Relaxed point defects in SbMgLi (F-43m)

Each is one defect in a periodic cell, named by the atoms that it adds and removes. Nearby atoms may have rearranged, and its site needn't be the most stable one. Unless it was free, the lattice is the bulk crystal's, which may come from another functional.

One interstitial H atom (HLi16Mg16Sb16, charge +1), loosely relaxed in r2SCAN:
49
Lattice="-6.6325 6.6325 -6.6325 6.6325 6.6325 -6.6325 -6.6325 -6.6325 -6.6325" pbc="T T T"
Sb -6.637 3.324 -16.587
Li -4.989 1.675 -14.911
Mg -5 4.997 -14.921
Sb -3.336 3.36 -13.26
H -12.064 0.098 -12.12
Li -4.982 -1.632 -11.624
Li -8.266 1.659 -11.635
Mg -4.979 1.656 -11.622
Li -1.711 1.7 -11.607
Li -4.99 5.001 -11.615
Mg -1.67 5.009 -11.613
Li 1.654 5.027 -11.607
Li -1.662 8.291 -11.611
Mg 1.667 8.293 -11.596
Sb -6.626 -3.272 -9.969
Sb -3.316 0.013 -9.96
Sb -6.64 3.301 -9.973
Sb -0.025 3.341 -9.95
Sb -9.948 0.007 -9.948
Sb -3.326 6.646 -9.949
Mg -8.347 -4.792 -8.35
Li -8.405 4.781 -8.404
Mg -4.947 4.918 -8.365
Li -8.281 -1.619 -8.28
Mg -4.979 -1.623 -8.301
Li -1.654 -1.632 -8.299
Mg -8.282 1.65 -8.283
Li -4.978 1.657 -8.295
Mg -1.668 1.66 -8.292
Li 1.631 1.659 -8.269
Li -1.669 5 -8.285
Mg 1.644 4.991 -8.28
Mg -1.66 8.293 -8.297
Sb -3.317 -3.287 -6.654
Sb -6.624 0.016 -6.625
Sb -0.013 0.016 -6.636
Sb -3.322 3.32 -6.636
Sb 3.296 3.303 -6.64
Sb -0.004 6.645 -6.646
Mg -1.645 -1.639 -4.987
Li -1.646 1.674 -4.989
Mg 1.646 1.658 -4.978
Mg -1.656 4.995 -5
Li -4.907 4.864 -4.906
Mg 4.908 4.922 -4.948
Mg -4.827 -4.765 -4.826
Sb -3.269 0.015 -3.269
Li 1.663 1.704 -1.712
Sb -0.079 -0.059 -0.091

One interstitial H atom (HLi16Mg16Sb16, charge -1), relaxed in r2SCAN:
49
Lattice="-6.6325 6.6325 -6.6325 6.6325 6.6325 -6.6325 -6.6325 -6.6325 -6.6325" pbc="T T T"
Li -4.974 4.977 -18.223
Sb -3.321 6.632 -16.579
Li -4.956 1.666 -14.881
Li -8.282 4.954 -14.925
Mg -5.002 4.998 -14.914
Mg -1.676 8.287 -14.932
Sb -9.948 3.294 -13.263
Sb -3.29 3.343 -13.306
Sb -3.33 9.922 -13.284
Sb -6.566 0.053 -13.208
Mg -8.254 -1.62 -11.601
Mg -11.598 1.644 -11.617
Li -1.626 1.631 -11.637
Li -8.25 1.665 -11.603
Li -5.016 5.018 -11.641
Mg -1.668 4.959 -11.604
Li -1.66 8.278 -11.612
Mg 1.662 8.287 -11.596
Mg -1.626 11.538 -11.648
Mg -4.642 1.927 -11.247
Sb -3.293 -0.212 -9.976
Sb 0.038 3.344 -9.982
Sb -3.31 6.643 -9.96
Sb -6.734 3.356 -9.95
Sb 3.31 6.629 -9.948
Sb 0.011 9.924 -9.942
H -3.488 2.844 -9.789
Mg -2 1.909 -8.61
Li -4.914 1.737 -8.354
Mg -4.9 4.869 -8.369
Li -8.284 -1.654 -8.305
Mg -4.98 -1.702 -8.288
Li 1.598 1.669 -8.316
Li -1.624 5.016 -8.256
Mg 1.643 4.996 -8.271
Li 4.961 4.975 -8.295
Li -4.961 8.268 -8.307
Mg -1.631 8.264 -8.268
Sb -6.615 0.012 -6.656
Sb -0.069 0.054 -6.699
Sb -6.607 6.604 -6.66
Sb -3.319 3.355 -6.537
Li -4.972 -1.654 -4.989
Mg -1.671 -1.623 -5.015
Mg 1.63 1.634 -5.004
Li -1.668 1.664 -5.005
Li 1.656 4.958 -4.992
Sb -0.005 3.296 -3.32
Mg -1.65 1.642 -1.669
